Relaxed structures: W2RuSe4

In W2RuSe4, one Se atom in 16 (site 3 of 4) was replaced by P or Br. All runs used one cell of 28 atoms, in which the atoms and the lattice relaxed.

W2RuSe4 (P-1), relaxed in r2SCAN:
{"group": "P-1", "cell": {"a": 6.688, "b": 6.694, "c": 6.843, "alpha": 92.15, "beta": 94.32, "gamma": 94.02}, "sites": [["Ru", "2i", 0.4493, 0.0899, 0.2635], ["Se", "2i", 0.1284, 0.8723, 0.23], ["Se", "2i", 0.221, 0.7119, 0.7166], ["Se", "2i", 0.2678, 0.3703, 0.1213], ["Se", "2i", 0.3772, 0.217, 0.6193], ["W", "2i", 0.2358, 0.0417, 0.9101], ["W", "2i", 0.4153, 0.7367, 0.0515]]}

P substituting for Se (site 3 of 4) in W2RuSe4 (P-1), 1 in 16, relaxed in r2SCAN:
28
Lattice="6.2626 6.666 0.0528 0.6993 -6.1881 -6.7858 -6.4353 0.4751 -6.8363" pbc="T T T"
Se -3.399 -3.998 -12.792
Se -0.895 -1.742 -10.994
Se 1.676 3.198 -9.364
Se -1.242 -4.598 -8.702
Se -1.665 2.087 -8.716
Ru -0.063 -2.399 -8.555
Ru -0.499 4.28 -8.577
Se -5.453 -0.27 -8.43
Se 1.239 -0.266 -8.351
Se -2.078 -1.243 -7.602
W 0.906 -4.59 -7.389
W 0.48 2.09 -7.387
W 2.254 -2.258 -7.099
W 1.793 4.405 -7.127
W -1.271 -3.451 -6.44
W -1.691 3.216 -6.438
W 0.082 -1.117 -6.151
W -0.384 5.529 -6.176
Se 2.594 2.185 -5.929
Se -0.697 1.222 -5.206
Se 5.979 1.2 -5.176
Ru 1.021 -3.309 -5.025
Ru 0.597 3.342 -4.986
P 2.144 -1.155 -4.943
Se 1.763 5.535 -4.85
Se -1.157 -2.221 -4.215
Se 1.404 2.716 -2.572
Se 3.933 4.953 -0.779

P substituting for Se (site 3 of 4) in W2RuSe4 (P-1), 1 in 16, relaxed in PBEsol:
28
Lattice="6.1876 6.5799 0.095 0.6346 -6.0993 -6.6525 -6.3825 0.4479 -6.7392" pbc="T T T"
Se -3.451 -4.001 -12.518
Se -1.027 -1.674 -10.773
Se 1.674 3.098 -9.179
Se -1.287 -4.56 -8.57
Se -1.693 2.019 -8.573
Ru -0.095 -2.379 -8.43
Se -5.377 -0.302 -8.359
Ru -0.509 4.198 -8.44
Se 1.215 -0.281 -8.234
Se -2.078 -1.19 -7.507
W 0.845 -4.57 -7.238
W 0.438 2.008 -7.233
W 2.212 -2.236 -6.951
W 1.779 4.325 -6.976
W -1.341 -3.397 -6.321
W -1.744 3.172 -6.315
W -0.407 5.488 -6.057
W 0.033 -1.065 -6.039
Se 2.511 2.105 -5.759
Se -0.759 1.212 -5.051
Se 5.82 1.21 -4.977
Ru 0.945 -3.255 -4.88
Ru 0.542 3.3 -4.85
P 2.082 -1.12 -4.792
Se 1.725 5.478 -4.718
Se -1.24 -2.147 -4.127
Se 1.445 2.627 -2.521
Se 3.895 4.935 -0.767

Br substituting for Se (site 3 of 4) in W2RuSe4 (P-1), 1 in 16, relaxed in r2SCAN:
28
Lattice="6.2249 6.6278 -0.0145 0.7468 -6.1314 -6.7707 -6.4192 0.5624 -6.8588" pbc="T T T"
Se -3.362 -3.849 -12.809
Se -0.847 -1.632 -11.033
Se 1.679 3.211 -9.426
Se -1.674 2.137 -8.78
Se -1.202 -4.528 -8.739
Ru -0.497 4.325 -8.656
Ru -0.024 -2.337 -8.607
Se -5.431 -0.179 -8.409
Se 1.269 -0.215 -8.376
Se -2.035 -1.182 -7.666
W 0.942 -4.519 -7.401
W 0.472 2.14 -7.441
W 2.24 -2.235 -7.154
W 1.777 4.442 -7.18
W -1.232 -3.387 -6.472
W -1.695 3.273 -6.506
W 0.051 -1.096 -6.219
W -0.388 5.579 -6.248
Se 2.594 2.256 -5.998
Se -0.718 1.261 -5.258
Se 5.984 1.249 -5.222
Ru 1.041 -3.269 -4.993
Ru 0.579 3.392 -5.033
Se 1.755 5.577 -4.907
Br 2.272 -1.013 -4.808
Se -1.139 -2.174 -4.224
Se 1.418 2.688 -2.604
Se 3.906 4.906 -0.847

Br substituting for Se (site 3 of 4) in W2RuSe4 (P-1), 1 in 16, relaxed in PBEsol:
28
Lattice="6.1496 6.548 0.0106 0.7151 -6.0617 -6.6725 -6.3337 0.5224 -6.7495" pbc="T T T"
Se -3.342 -3.887 -12.568
Se -0.893 -1.603 -10.849
Se 1.696 3.103 -9.26
Se -1.224 -4.501 -8.624
Se -1.675 2.069 -8.649
Ru -0.029 -2.328 -8.497
Ru -0.479 4.236 -8.529
Se -5.329 -0.217 -8.321
Se 1.273 -0.238 -8.287
Se -2.01 -1.141 -7.581
W 0.912 -4.511 -7.279
W 0.46 2.049 -7.303
W 2.237 -2.224 -7.036
W 1.794 4.355 -7.047
W -1.267 -3.347 -6.369
W -1.714 3.217 -6.39
W 0.044 -1.053 -6.12
W -0.378 5.525 -6.136
Se 2.546 2.168 -5.847
Se -0.747 1.239 -5.117
Se 5.862 1.235 -5.075
Ru 1.005 -3.233 -4.884
Ru 0.562 3.335 -4.91
Se 1.756 5.501 -4.788
Br 2.237 -1.013 -4.724
Se -1.179 -2.118 -4.153
Se 1.446 2.611 -2.556
Se 3.871 4.891 -0.86

Br substituting for Se (site 3 of 4) in W2RuSe4 (P-1), 1 in 16, relaxed in HSE06:
28
Lattice="6.2076 6.6136 -0.0026 0.7364 -6.1226 -6.7697 -6.3996 0.5472 -6.8524" pbc="T T T"
Se -3.367 -3.858 -12.793
Se -0.837 -1.651 -11.028
Se 1.656 3.198 -9.401
Se -1.663 2.135 -8.757
Se -1.197 -4.512 -8.725
Ru -0.028 -2.333 -8.607
Ru -0.498 4.309 -8.647
Se -5.417 -0.201 -8.4
Se 1.257 -0.233 -8.365
Se -2.023 -1.193 -7.668
W 0.934 -4.51 -7.39
W 0.468 2.13 -7.422
W 1.766 4.417 -7.162
W 2.225 -2.241 -7.146
W -1.23 -3.382 -6.47
W -1.688 3.26 -6.496
W 0.045 -1.104 -6.218
W -0.387 5.55 -6.238
Se 2.574 2.244 -5.977
Se -0.717 1.259 -5.25
Se 5.966 1.257 -5.211
Ru 1.038 -3.27 -4.978
Ru 0.577 3.368 -5.014
Se 1.743 5.541 -4.902
Br 2.243 -1.045 -4.817
Se -1.127 -2.181 -4.228
Se 1.401 2.685 -2.589
Se 3.905 4.895 -0.844
